Relaxed structures from a DFT study of S on Sn's site in free-standing monolayer SnS (puckered)

They can include metastable forms and reference structures, such as a clean host or a free molecule. Learned potentials proposed many of the starting structures, and made any amorphous part.

A slab (S51Sn49, charge -2), relaxed in r2SCAN+rVV10:
100
Lattice="19.7938 0 0 0 21.7673 0 0 0 19" pbc="T T F"
Sn 7.907 12.994 7.495
Sn 11.859 13.027 7.474
Sn 11.856 17.343 7.466
Sn 7.916 17.381 7.491
Sn 3.955 13.048 7.592
Sn 0.002 13.079 7.625
Sn 15.831 13.054 7.552
Sn 15.813 17.441 7.571
Sn 3.955 17.473 7.637
Sn 0.003 17.51 7.71
Sn 7.906 8.616 7.777
Sn 11.905 8.596 7.776
Sn 3.935 8.651 7.848
Sn 15.823 8.679 7.783
S 9.887 15.587 7.831
Sn 7.913 0.078 7.876
Sn 11.883 0.091 7.873
Sn -0.001 8.686 7.873
S 13.815 15.609 7.869
S 5.928 15.676 7.92
Sn 15.844 0.014 8.039
S 5.912 11.294 8.035
S 9.876 11.265 7.957
S 13.86 11.329 8
S 1.984 15.721 8.028
S 17.819 15.729 7.994
Sn 3.953 0.016 8.068
Sn 7.86 4.345 8.111
Sn 11.969 4.343 8.099
S 1.969 11.343 8.103
S 17.826 11.342 8.075
S 6.001 20.033 8.124
S 9.901 20.122 8.113
S 13.81 20.063 8.12
Sn 19.746 21.725 8.124
S 17.733 19.911 8.241
Sn 0.047 4.253 8.322
S 9.905 6.905 8.311
S 13.899 6.906 8.347
S 2 19.99 8.319
Sn 16.072 4.214 8.378
Sn 3.825 4.286 8.364
S 5.904 6.925 8.353
S 17.784 7.034 8.39
S 9.907 2.668 8.473
S 1.969 6.995 8.473
S 5.866 2.63 8.631
S 13.961 2.62 8.608
S 18.056 2.531 9.122
S 1.891 2.538 9.243
S 7.918 13.521 9.982
S 11.844 13.502 9.964
S 15.814 13.568 10.046
S 7.977 17.707 9.992
S 11.837 17.718 9.973
S 3.981 13.559 10.088
S 19.783 13.586 10.127
S 15.695 17.69 10.078
S 7.927 9.254 10.236
S 11.873 9.272 10.226
S 4.034 17.77 10.16
S 3.973 9.298 10.319
S 15.793 9.327 10.253
S 19.782 9.329 10.345
S 0 17.763 10.251
S 7.962 0.347 10.442
S 11.852 0.347 10.437
Sn 9.89 15.288 10.395
Sn 13.821 15.325 10.43
Sn 9.902 11.04 10.518
Sn 5.97 15.317 10.467
Sn 17.78 15.337 10.527
S 4.149 0.012 10.576
S 15.725 0.075 10.565
S 7.923 4.882 10.604
S 11.891 4.865 10.596
Sn 5.974 11.036 10.592
Sn 13.808 11.076 10.558
Sn 17.774 11.072 10.626
Sn 1.993 15.315 10.553
Sn 9.898 19.391 10.577
Sn 13.883 19.523 10.637
S 19.659 21.507 10.632
S 19.702 5.178 10.695
Sn 1.994 11.06 10.652
Sn 5.913 19.581 10.67
S 3.979 5 10.774
S 15.853 4.961 10.787
Sn 1.981 19.527 10.839
Sn 17.802 19.548 10.809
Sn 9.909 2.075 10.946
Sn 9.909 6.613 10.871
Sn 5.972 6.689 10.921
Sn 13.845 6.652 10.912
Sn 1.986 6.76 11.038
Sn 17.738 6.847 10.966
Sn 5.88 1.885 11.075
Sn 13.934 1.886 11.054
S 1.671 2.52 11.284
Sn 18.924 2.079 11.534

A slab (S51Sn49, charge -2), relaxed in r2SCAN+rVV10:
100
Lattice="19.7938 0 0 0 21.7673 0 0 0 19" pbc="T T F"
Sn 7.928 13.039 7.538
Sn 11.9 13.011 7.458
Sn 15.854 12.978 7.478
Sn 11.903 17.331 7.451
Sn 15.844 17.371 7.476
Sn 0.012 13.035 7.579
Sn 3.964 13.067 7.614
Sn 7.946 17.434 7.561
Sn 0.011 17.465 7.627
Sn 3.962 17.503 7.703
Sn 0.032 8.636 7.847
Sn 11.853 8.581 7.771
Sn 15.856 8.598 7.774
Sn 7.933 8.663 7.782
S 13.873 15.576 7.812
Sn 11.876 0.087 7.875
Sn 15.846 0.074 7.879
Sn 3.967 8.671 7.872
S 13.884 11.25 7.943
S 9.944 15.599 7.854
S 17.833 15.668 7.904
Sn 7.913 0.009 8.046
S 9.899 11.315 7.987
S 17.849 11.28 8.023
S 1.982 15.714 8.015
S 5.94 15.722 7.982
Sn 0.013 0.011 8.076
Sn 11.79 4.333 8.108
Sn 15.902 4.335 8.122
S 1.997 11.331 8.093
S 5.933 11.33 8.066
S 17.76 20.029 8.121
S 9.949 20.059 8.116
S 13.858 20.119 8.108
Sn 4.015 21.72 8.132
S 6.026 19.903 8.243
Sn 3.917 4.237 8.339
S 13.855 6.891 8.313
S 1.968 19.985 8.32
Sn 7.689 4.204 8.389
Sn 0.145 4.272 8.383
S 9.859 6.893 8.35
S 17.858 6.91 8.358
S 5.973 7.019 8.396
S 13.853 2.659 8.484
S 1.998 6.983 8.48
S 9.799 2.61 8.62
S 17.895 2.62 8.648
S 5.705 2.521 9.142
S 2.076 2.522 9.267
S 11.917 13.49 9.946
S 15.842 13.509 9.963
S 7.946 13.558 10.031
S 11.924 17.704 9.957
S 15.782 17.694 9.977
S 19.777 13.549 10.073
S 3.977 13.577 10.114
S 8.067 17.677 10.069
S 15.832 9.246 10.229
S 7.967 9.32 10.25
S 11.886 9.264 10.218
S 3.966 17.751 10.245
S 19.724 17.757 10.151
S 3.977 9.323 10.342
S 19.786 9.291 10.315
S 11.908 0.334 10.441
S 15.796 0.332 10.447
Sn 9.94 15.314 10.415
Sn 13.87 15.278 10.377
Sn 13.858 11.033 10.506
Sn 9.951 11.069 10.547
Sn 1.973 15.305 10.541
Sn 5.98 15.328 10.515
Sn 17.788 15.306 10.452
S 8.036 0.059 10.573
S 11.869 4.86 10.604
S 15.837 4.878 10.614
Sn 17.785 11.03 10.581
Sn 1.972 11.054 10.644
Sn 5.986 11.065 10.618
Sn 13.86 19.375 10.568
Sn 9.879 19.51 10.631
S 4.101 21.491 10.641
S 19.609 21.764 10.584
S 4.056 5.171 10.709
Sn 17.845 19.566 10.665
S 7.907 4.957 10.797
S 19.782 4.995 10.79
Sn 1.984 19.512 10.838
Sn 5.96 19.531 10.809
Sn 9.915 6.647 10.916
Sn 13.85 6.609 10.874
Sn 17.788 6.685 10.926
Sn 13.851 2.061 10.955
Sn 1.981 6.756 11.046
Sn 6.02 6.841 10.972
Sn 9.827 1.871 11.065
Sn 17.877 1.866 11.089
S 2.29 2.508 11.309
Sn 4.83 2.059 11.549

A slab (S51Sn49), relaxed in r2SCAN+rVV10:
100
Lattice="19.7938 0 0 0 21.7673 0 0 0 19" pbc="T T F"
S 2.916 1.548 7.437
Sn 19.754 4.318 8.335
Sn 11.887 13.03 8.331
Sn 15.849 13.054 8.332
Sn 7.891 17.363 8.294
Sn 11.847 17.398 8.272
Sn 15.807 17.42 8.309
Sn 11.869 0.036 8.376
Sn 7.973 0.281 8.44
Sn 15.843 4.321 8.432
Sn 0.04 8.679 8.42
Sn 11.896 8.687 8.41
Sn 15.877 8.651 8.407
Sn 0.01 13.046 8.385
Sn 3.956 13.029 8.397
Sn 7.912 12.999 8.36
Sn 3.948 17.394 8.409
Sn 19.783 17.425 8.386
Sn 15.784 21.735 8.355
Sn 7.904 4.395 8.547
Sn 11.889 4.385 8.458
Sn 3.972 8.694 8.464
Sn 7.929 8.703 8.452
Sn 19.681 0.044 8.554
Sn 4.036 4.448 8.59
S 13.794 15.648 8.684
S 9.843 15.661 8.707
S 9.842 20.141 8.748
S 5.827 20.285 8.711
S 13.88 6.938 8.847
S 17.875 6.907 8.825
S 1.981 11.306 8.85
S 5.923 11.292 8.85
S 9.899 11.279 8.797
S 13.883 11.315 8.777
S 17.821 11.325 8.804
S 5.925 15.644 8.783
S 1.982 15.686 8.82
S 17.836 15.705 8.755
S 13.806 20.017 8.761
S 17.742 19.976 8.76
S 9.89 2.648 8.925
S 13.852 2.634 8.859
S 17.831 2.573 8.856
S 2.002 6.952 8.892
S 9.911 6.974 8.896
S 2.002 20.052 8.918
S 2.067 2.646 9.011
S 5.947 2.639 9.049
S 5.949 6.972 8.955
Sn 3.849 21.679 9.021
S 11.856 13.517 10.842
S 15.829 13.564 10.845
S 11.816 17.835 10.793
S 15.771 17.781 10.817
S 7.868 17.926 10.785
S 11.883 0.433 10.921
S 15.806 0.395 10.891
S 0.102 4.655 10.858
S 15.866 9.124 10.924
S 11.92 9.17 10.927
S 19.783 9.162 10.941
S 3.959 13.51 10.923
S 7.923 13.481 10.877
S 19.783 13.529 10.905
S 3.998 17.887 10.933
S 19.782 17.898 10.912
S 7.937 0.46 10.995
S 11.901 4.806 10.985
S 15.867 4.771 10.955
S 3.953 9.154 10.99
S 7.942 9.179 10.97
S 19.644 0.176 11.068
S 4.005 4.844 11.123
S 7.95 4.844 11.066
Sn 13.855 15.316 11.235
S 3.935 0.519 11.303
Sn 17.925 6.399 11.345
Sn 9.934 10.922 11.341
Sn 13.9 10.894 11.315
Sn 17.819 10.891 11.339
Sn 1.97 15.231 11.348
Sn 5.954 15.231 11.32
Sn 9.898 15.24 11.256
Sn 17.789 15.296 11.299
Sn 13.846 19.507 11.286
Sn 9.877 19.613 11.26
Sn 5.933 19.668 11.319
Sn 17.838 19.734 11.334
Sn 17.88 2.047 11.405
Sn 13.876 2.137 11.382
Sn 9.939 2.164 11.449
Sn 1.967 6.47 11.427
Sn 13.91 6.525 11.386
Sn 9.939 6.564 11.436
Sn 1.967 10.885 11.385
Sn 5.945 10.892 11.389
Sn 5.956 6.587 11.505
Sn 1.942 19.559 11.474
Sn 5.946 2.205 11.563

A slab (S51Sn49), relaxed in HSE06:
100
Lattice="19.8228 0 0 0 22.1929 0 0 0 19" pbc="T T F"
S 2.914 1.565 7.479
Sn 11.854 17.707 8.248
Sn 7.921 13.232 8.338
Sn 11.902 13.268 8.312
Sn 15.874 13.298 8.324
Sn 7.897 17.669 8.253
Sn 15.821 17.745 8.308
Sn 11.889 0.03 8.378
Sn 7.978 0.293 8.442
Sn 19.794 4.362 8.365
Sn 0.04 8.826 8.415
Sn 11.925 8.837 8.405
Sn 15.907 8.796 8.398
Sn 7.949 8.858 8.442
Sn 0.01 13.29 8.379
Sn 3.959 13.265 8.382
Sn 3.948 17.727 8.402
Sn 19.811 17.76 8.397
Sn 15.795 22.137 8.365
Sn 15.885 4.383 8.454
Sn 11.916 4.455 8.467
Sn 3.981 8.848 8.455
Sn 19.69 0.02 8.575
Sn 4.053 4.516 8.598
Sn 7.93 4.479 8.561
S 9.85 15.965 8.639
S 13.805 15.962 8.617
S 9.912 11.514 8.731
S 13.907 11.557 8.722
S 5.923 15.966 8.72
S 17.863 16.035 8.709
S 13.817 20.417 8.715
S 17.755 20.373 8.719
S 9.849 20.576 8.688
S 5.809 20.725 8.651
S 17.871 2.62 8.845
S 13.88 2.703 8.826
S 2.009 7.105 8.846
S 13.91 7.083 8.801
S 17.903 7.054 8.785
S 1.982 11.543 8.791
S 5.928 11.523 8.784
S 17.849 11.567 8.752
S 1.983 16.016 8.775
S 9.908 2.715 8.882
S 5.966 7.128 8.9
S 9.936 7.129 8.851
S 1.995 20.457 8.897
S 2.11 2.702 9.031
S 5.972 2.727 9.021
Sn 3.826 22.082 9.021
S 7.879 18.288 10.731
S 7.927 13.752 10.847
S 11.865 13.791 10.814
S 15.848 13.851 10.827
S 15.763 18.114 10.808
S 11.813 18.185 10.762
S 15.812 0.404 10.896
S 11.898 0.457 10.917
S 0.097 4.789 10.867
S 15.89 9.324 10.903
S 7.957 9.38 10.95
S 11.943 9.373 10.91
S 19.815 9.36 10.925
S 3.966 13.786 10.9
S 19.814 13.81 10.891
S 4.006 18.258 10.919
S 19.807 18.266 10.92
S 7.951 0.49 10.991
S 11.926 4.919 10.984
S 15.899 4.881 10.965
S 3.961 9.353 10.97
S 19.624 0.133 11.085
S 4.021 4.989 11.11
S 7.974 4.971 11.069
Sn 5.963 15.507 11.248
Sn 9.904 15.513 11.181
Sn 13.865 15.601 11.162
Sn 17.813 15.577 11.241
Sn 13.846 19.849 11.227
Sn 5.946 20.036 11.246
Sn 9.882 19.975 11.181
S 3.973 0.497 11.293
Sn 13.89 2.161 11.339
Sn 17.948 6.528 11.302
Sn 13.937 6.639 11.334
Sn 1.973 11.086 11.318
Sn 5.956 11.096 11.318
Sn 9.951 11.126 11.268
Sn 13.924 11.096 11.25
Sn 17.846 11.089 11.276
Sn 1.976 15.508 11.291
Sn 17.85 20.101 11.287
Sn 17.89 2.033 11.384
Sn 9.957 2.195 11.398
Sn 1.973 6.609 11.376
Sn 5.98 6.725 11.445
Sn 9.966 6.686 11.385
Sn 1.946 19.915 11.444
Sn 5.953 2.22 11.521

A slab (S51Sn49, charge +2), relaxed in HSE06:
100
Lattice="19.8228 0 0 0 22.1929 0 0 0 19" pbc="T T F"
Sn 3.939 21.999 7.782
Sn 0.046 17.526 7.947
S 17.834 20.547 7.879
Sn 11.763 0.015 8.03
Sn 15.663 0.172 7.951
Sn 7.859 0.048 8.073
Sn 7.976 4.511 8.077
Sn 11.854 4.471 8.126
Sn 4.075 4.692 8.086
Sn 3.987 17.599 8.103
Sn 7.932 17.666 8.14
Sn 15.843 17.744 8.138
Sn 15.864 4.432 8.215
Sn 19.774 4.541 8.248
Sn 3.98 8.9 8.231
Sn 7.992 8.9 8.228
Sn 3.981 13.213 8.211
Sn 15.85 13.209 8.242
Sn 19.805 13.172 8.202
Sn 11.881 17.799 8.213
Sn 0 8.841 8.25
Sn 11.95 8.813 8.274
Sn 15.887 8.77 8.261
Sn 7.99 13.262 8.251
Sn 11.953 13.251 8.278
Sn 0.045 0.107 8.407
S 2.149 2.777 8.351
S 5.96 2.842 8.385
S 1.951 20.416 8.421
S 13.825 20.521 8.429
S 9.896 2.696 8.485
S 13.838 2.708 8.485
S 1.979 15.881 8.537
S 17.811 15.989 8.543
S 5.879 20.449 8.483
S 9.805 20.477 8.483
S 17.906 2.648 8.58
S 13.927 7.011 8.647
S 1.99 7.145 8.631
S 9.942 7.118 8.64
S 5.998 7.17 8.592
S 1.977 11.478 8.641
S 5.959 15.899 8.558
S 9.937 16.018 8.628
S 17.88 7.014 8.653
S 5.991 11.534 8.654
S 9.995 11.534 8.68
S 13.891 11.484 8.692
S 17.811 11.483 8.663
S 13.914 16.121 8.711
S 2.13 1.84 10.197
Sn 17.991 19.921 10.191
S 3.827 0.662 10.288
S 15.742 0.474 10.51
S 19.809 18.29 10.486
S 11.822 0.442 10.576
S 7.798 0.565 10.586
S 7.922 4.849 10.648
S 4.014 4.952 10.627
S 3.944 18.144 10.61
S 11.89 4.834 10.684
S 3.956 13.741 10.74
S 19.802 13.722 10.72
S 7.861 18.245 10.659
S 11.862 18.406 10.704
S 16.048 18.602 10.692
S 15.903 4.742 10.769
S 0.063 4.828 10.76
S 11.937 9.242 10.814
S 15.879 9.229 10.791
S 3.999 9.313 10.77
S 7.977 9.327 10.769
S 19.818 9.274 10.787
S 7.974 13.78 10.772
S 11.945 13.818 10.803
S 15.864 13.768 10.763
Sn 5.914 2.458 10.913
Sn 9.812 2.229 11.01
Sn 13.756 2.222 11.007
Sn 5.891 19.903 11.012
Sn 2.042 19.973 10.958
Sn 9.822 20.058 11.033
Sn 13.745 20.294 10.992
S 19.168 21.872 10.964
Sn 17.663 2.141 11.082
Sn 9.918 6.575 11.149
Sn 5.968 6.656 11.115
Sn 1.982 15.428 11.089
Sn 5.958 15.491 11.109
Sn 17.855 15.47 11.091
Sn 13.894 6.524 11.167
Sn 17.896 6.526 11.186
Sn 2.008 6.607 11.157
Sn 1.988 11.012 11.179
Sn 5.985 11.048 11.186
Sn 9.968 11.017 11.207
Sn 13.915 10.966 11.218
Sn 17.837 10.989 11.2
Sn 9.931 15.539 11.16
Sn 13.907 15.493 11.215

A slab (S51Sn49, charge +1, net moment 1 μB), relaxed in HSE06:
100
Lattice="19.8228 0 0 0 22.1929 0 0 0 19" pbc="T T F"
Sn 3.961 22.099 7.859
Sn 3.968 17.659 8.042
Sn 7.903 17.675 8.038
Sn 11.847 17.688 8.011
Sn 15.813 17.701 8.034
Sn 15.793 22.145 8.049
Sn 7.926 0.097 8.094
Sn 11.951 4.453 8.111
Sn 8.053 4.558 8.092
Sn 7.976 8.895 8.126
Sn 11.956 8.883 8.137
Sn 7.928 13.239 8.059
Sn 11.907 13.238 8.06
Sn -0.002 13.281 8.099
Sn 3.951 13.255 8.086
Sn 15.878 13.291 8.084
Sn 0.011 17.738 8.058
Sn 11.874 22.188 8.067
Sn 15.859 4.413 8.194
Sn 4.102 4.738 8.248
Sn 15.91 8.809 8.152
Sn 0.001 8.867 8.18
Sn 3.945 8.913 8.155
Sn 19.734 22.149 8.209
Sn 19.707 4.583 8.293
S 5.984 2.907 8.416
S 5.946 15.922 8.433
S 13.793 15.936 8.39
S 9.863 15.958 8.434
S 17.866 16.016 8.44
S 13.834 20.419 8.424
S 17.77 20.371 8.366
S 2.011 20.471 8.417
S 9.841 20.506 8.438
S 2.143 2.657 8.49
S 9.951 2.743 8.481
S 13.879 2.684 8.525
S 5.909 7.09 8.51
S 13.92 7.123 8.547
S 9.942 7.159 8.529
S 1.972 11.516 8.515
S 5.934 11.524 8.494
S 9.898 11.471 8.457
S 13.915 11.526 8.475
S 17.842 11.557 8.517
S 1.981 15.976 8.463
S 5.919 20.538 8.487
S 17.877 2.713 8.586
S 17.919 7.017 8.587
S 1.987 7.156 8.594
S 3.956 0.719 10.418
S 2.385 2.031 10.384
S 15.776 18.114 10.536
S 11.822 18.21 10.531
S 11.876 0.443 10.599
S 15.818 0.406 10.587
S 7.907 0.625 10.607
S 7.955 4.94 10.648
S 11.924 4.933 10.643
S 7.925 9.333 10.64
S 7.931 13.729 10.58
S 11.872 13.722 10.571
S 3.958 13.754 10.608
S 15.854 13.836 10.597
S 19.819 13.787 10.614
S 3.99 18.163 10.558
S 7.889 18.215 10.566
S 0.045 18.296 10.583
S 19.614 0.118 10.727
S 15.864 4.886 10.721
S 15.896 9.322 10.658
S 3.979 9.352 10.678
S 11.924 9.358 10.659
S 19.813 9.358 10.696
S 0.055 4.89 10.792
S 4.002 5.006 10.765
Sn 6.119 2.536 10.944
Sn 13.861 15.562 10.932
Sn 17.876 20.063 10.929
Sn 13.873 2.144 11.039
Sn 9.98 2.246 11.009
Sn 5.962 11.099 11.032
Sn 9.928 11.1 11
Sn 13.914 11.087 11.014
Sn 1.982 15.502 10.995
Sn 5.95 15.478 10.968
Sn 9.915 15.459 10.964
Sn 17.831 15.566 10.971
Sn 5.93 19.878 10.982
Sn 13.871 19.87 10.95
Sn 2.021 19.963 10.954
Sn 9.893 19.962 10.95
Sn 17.857 2.034 11.09
Sn 13.917 6.647 11.083
Sn 17.856 6.595 11.141
Sn 1.977 6.705 11.134
Sn 5.988 6.748 11.064
Sn 9.983 6.679 11.056
Sn 1.98 11.103 11.051
Sn 17.841 11.102 11.05

A slab (S51Sn49, charge +1, net moment 1 μB), relaxed in HSE06:
100
Lattice="19.8228 0 0 0 22.1929 0 0 0 19" pbc="T T F"
Sn 3.918 22.052 7.854
Sn 15.716 0.062 8.035
Sn 11.804 0.025 8.079
Sn 7.874 0.077 8.1
Sn 7.995 4.535 8.068
Sn 11.903 4.453 8.141
Sn 4.067 4.687 8.094
Sn 15.856 13.279 8.149
Sn 3.945 17.672 8.112
Sn 7.891 17.703 8.107
Sn 15.805 17.737 8.074
Sn 19.809 17.706 8.07
Sn 11.84 17.756 8.106
Sn 15.882 4.403 8.229
Sn 15.897 8.789 8.191
Sn 3.963 8.921 8.171
Sn 7.992 8.926 8.15
Sn 11.952 8.854 8.179
Sn 19.813 8.855 8.194
Sn 3.946 13.273 8.156
Sn 7.946 13.287 8.151
Sn 11.923 13.287 8.155
Sn 19.798 13.265 8.153
S 17.765 20.451 8.167
Sn 19.772 0.013 8.302
Sn 19.781 4.498 8.285
S 5.979 2.862 8.396
S 13.805 20.479 8.445
S 9.909 2.725 8.489
S 13.87 2.682 8.537
S 2.176 2.763 8.463
S 5.987 7.208 8.529
S 5.929 15.948 8.514
S 1.939 15.987 8.538
S 9.872 16.008 8.529
S 13.829 16.032 8.515
S 17.818 16.032 8.507
S 1.959 20.428 8.463
S 5.878 20.496 8.501
S 9.817 20.499 8.479
S 17.894 2.649 8.629
S 17.887 7.032 8.606
S 13.915 7.073 8.581
S 1.977 7.162 8.584
S 9.954 7.153 8.564
S 1.96 11.538 8.567
S 13.894 11.547 8.564
S 5.942 11.563 8.555
S 9.946 11.561 8.557
S 17.818 11.551 8.574
S 3.898 0.676 10.368
S 2.263 1.951 10.357
S 15.784 0.388 10.597
S 11.826 0.468 10.614
S 7.836 0.583 10.608
S 7.939 4.932 10.619
S 4.029 5.021 10.618
S 3.947 18.174 10.625
S 7.862 18.252 10.631
S 11.825 18.287 10.618
S 15.823 18.301 10.601
S 19.766 18.348 10.606
Sn 17.831 20.048 10.63
S 11.905 4.882 10.677
S 11.927 9.332 10.704
S 15.876 9.297 10.705
S 19.807 9.337 10.719
S 3.975 9.357 10.7
S 7.961 9.376 10.68
S 3.935 13.779 10.682
S 7.932 13.774 10.674
S 11.9 13.811 10.678
S 15.84 13.828 10.665
S 19.79 13.781 10.672
S 15.877 4.844 10.753
S 0.062 4.868 10.779
Sn 5.957 2.46 10.922
S 19.417 22.123 10.853
Sn 13.81 2.169 11.049
Sn 9.865 2.253 11.017
Sn 17.819 15.536 11.041
Sn 13.863 15.557 11.043
Sn 5.892 19.916 11.015
Sn 1.997 19.992 11.001
Sn 9.851 20.018 11.005
Sn 13.807 20.03 10.986
Sn 17.777 2.036 11.131
Sn 9.941 6.641 11.08
Sn 13.902 6.601 11.11
Sn 17.88 6.575 11.146
Sn 2.01 6.662 11.113
Sn 5.985 6.73 11.058
Sn 13.907 11.05 11.09
Sn 1.972 11.073 11.097
Sn 5.967 11.094 11.085
Sn 9.95 11.09 11.085
Sn 17.83 11.061 11.103
Sn 1.959 15.488 11.066
Sn 5.937 15.507 11.05
Sn 9.904 15.52 11.058

A slab (S51Sn49, charge +1, net moment 1 μB), relaxed in HSE06:
100
Lattice="19.8228 0 0 0 22.1929 0 0 0 19" pbc="T T F"
S 1.959 7.257 7.64
S 1.956 3.085 7.791
Sn 4.133 9.026 7.854
Sn 19.636 9.1 7.939
Sn 4.156 4.644 7.964
Sn 19.603 4.633 7.993
Sn 8.062 8.974 8.13
Sn 7.923 4.363 8.219
Sn 11.913 8.868 8.206
Sn 15.723 9.03 8.208
Sn 7.946 13.266 8.227
Sn 3.941 13.381 8.202
Sn 8.055 22.089 8.197
Sn 11.94 4.407 8.25
Sn 15.926 4.354 8.288
Sn 0.012 13.428 8.272
Sn 11.874 13.42 8.315
Sn 15.814 13.413 8.334
Sn 3.968 17.804 8.298
Sn 7.928 17.767 8.291
S 6.129 20.274 8.35
Sn 3.82 0.105 8.446
S 6.021 7.254 8.379
Sn 11.872 17.479 8.401
Sn 15.914 17.824 8.422
Sn 0.014 17.863 8.417
Sn 15.84 21.957 8.397
Sn 11.969 22.128 8.36
S 17.739 7.343 8.461
S 5.838 11.506 8.515
S 1.978 11.608 8.501
Sn 0.085 0.049 8.552
S 9.931 2.678 8.631
S 9.935 7.149 8.575
S 13.896 7.154 8.62
S 9.871 11.548 8.619
S 17.935 11.573 8.621
S 5.821 2.715 8.689
S 13.927 2.684 8.684
S 13.866 11.686 8.693
S 13.802 15.69 8.741
S 5.957 16.039 8.658
S 2.011 16.071 8.73
S 10.012 20.376 8.702
S 18.006 2.705 8.777
S 9.815 15.812 8.757
S 17.883 16.05 8.761
S 17.593 20.062 8.818
S 13.823 20.307 8.844
S 1.997 20.381 8.797
S 1.923 1.838 9.436
Sn 1.98 7.021 10.027
S 3.696 8.962 10.44
S 0.209 5.321 10.484
S 3.731 5.294 10.457
S 0.322 8.966 10.51
S 7.975 0.407 10.739
S 7.868 4.987 10.69
S 7.898 9.392 10.675
S 11.896 9.362 10.73
S 3.957 13.77 10.744
S 11.899 4.922 10.767
S 15.95 4.998 10.76
S 15.833 9.5 10.757
S 7.743 13.53 10.799
S 0.072 13.806 10.815
S 7.943 18.246 10.843
S 4.089 18.302 10.847
Sn 5.952 20.048 10.791
S 11.918 0.53 10.862
S 15.857 0.47 10.885
Sn 5.937 6.851 10.935
S 11.763 13.653 10.882
S 16.024 13.654 10.905
S 11.818 17.966 10.935
Sn 17.863 6.868 11.004
Sn 2.02 10.953 10.968
Sn 6.086 11.239 11.025
S 15.618 17.839 10.955
S 0.04 18.234 10.964
S 4.372 22.152 10.969
Sn 9.897 6.656 11.105
Sn 13.901 6.653 11.144
Sn 9.953 11.112 11.145
Sn 17.642 11.374 11.125
S 19.522 22.146 11.067
Sn 5.969 2.046 11.194
Sn 9.93 2.223 11.157
Sn 13.914 2.244 11.22
Sn 13.783 11.142 11.206
Sn 2.018 15.533 11.227
Sn 5.906 15.493 11.165
Sn 9.944 19.894 11.229
Sn 17.927 2.034 11.3
Sn 9.845 15.344 11.262
Sn 13.899 15.541 11.266
Sn 17.936 15.576 11.268
Sn 2.007 20.015 11.337
Sn 13.837 19.683 11.351
Sn 17.888 20.029 11.36

A slab (S51Sn49), relaxed in HSE06:
100
Lattice="19.8228 0 0 0 22.1929 0 0 0 19" pbc="T T F"
Sn 15.692 0.062 7.823
S 1.958 3.033 7.772
S 17.671 20.402 7.757
Sn 19.659 4.671 7.922
Sn 15.831 4.445 8.047
Sn 4.122 4.62 8.004
Sn 0.057 17.622 8.022
Sn 11.752 22.158 8.044
Sn 11.788 4.506 8.087
Sn -0.001 8.915 8.142
Sn 15.828 17.735 8.126
Sn 7.83 4.375 8.173
Sn 3.981 8.949 8.197
Sn 11.863 8.883 8.23
Sn 15.82 8.924 8.183
Sn 15.84 13.218 8.216
Sn -0.002 13.273 8.216
Sn 11.949 17.651 8.242
Sn 7.882 22.001 8.151
Sn 0.222 0.174 8.25
S 17.884 2.685 8.337
Sn 7.93 8.95 8.253
Sn 11.922 13.336 8.311
Sn 3.979 13.36 8.288
Sn 7.953 13.393 8.329
Sn 7.97 17.72 8.27
Sn 4.009 17.82 8.287
Sn 3.927 0.016 8.412
S 13.798 2.762 8.365
S 13.799 20.502 8.393
S 5.829 2.645 8.549
S 9.851 2.714 8.483
S 13.857 7.126 8.521
S 2.004 7.186 8.47
S 17.825 7.186 8.503
S 17.806 16.023 8.52
S 9.864 7.147 8.58
S 5.961 7.225 8.593
S 13.905 11.473 8.626
S 17.853 11.525 8.595
S 1.988 11.59 8.625
S 10.07 15.86 8.634
S 1.985 15.998 8.626
S 6.102 20.15 8.612
S 1.972 20.389 8.563
S 9.906 20.352 8.572
S 5.959 11.641 8.689
S 9.922 11.632 8.683
S 5.927 16.023 8.671
S 13.966 15.997 8.754
S 1.993 1.788 9.422
Sn 17.962 19.993 10.08
S 15.768 0.507 10.363
S 0.011 4.867 10.452
S 3.921 4.888 10.53
S 19.7 18.336 10.532
S 7.913 0.471 10.647
S 11.852 0.504 10.552
S 15.884 4.837 10.578
S 11.87 4.891 10.624
S 7.872 4.872 10.69
S 0.01 9.299 10.679
S 15.873 9.271 10.718
S 3.956 9.356 10.735
S 15.913 13.696 10.742
S 19.786 13.785 10.735
S 12.024 18.298 10.731
S 16.03 18.651 10.669
Sn 17.73 2.18 10.839
S 11.884 9.311 10.762
S 7.933 9.37 10.785
S 12.009 13.684 10.838
S 3.926 13.834 10.817
S 8.156 17.947 10.784
S 3.929 18.268 10.813
S 19.166 21.979 10.768
Sn 13.803 2.259 10.875
S 7.937 13.871 10.853
S 4.235 22.156 10.94
Sn 9.841 2.227 11.002
Sn 1.954 6.575 10.973
Sn 13.886 6.597 11.022
Sn 17.895 6.578 10.995
Sn 13.811 20.274 10.952
Sn 5.848 2.079 11.082
Sn 5.862 6.586 11.084
Sn 9.858 6.608 11.082
Sn 1.962 11.045 11.135
Sn 13.885 11.038 11.146
Sn 17.838 11.001 11.118
Sn 1.953 15.517 11.141
Sn 17.825 15.5 11.056
Sn 9.922 19.849 11.113
Sn 2.017 20.068 11.1
Sn 5.938 11.08 11.187
Sn 9.933 11.084 11.19
Sn 13.917 15.371 11.243
Sn 5.95 15.603 11.199
Sn 9.919 15.63 11.174
Sn 5.934 20.061 11.161
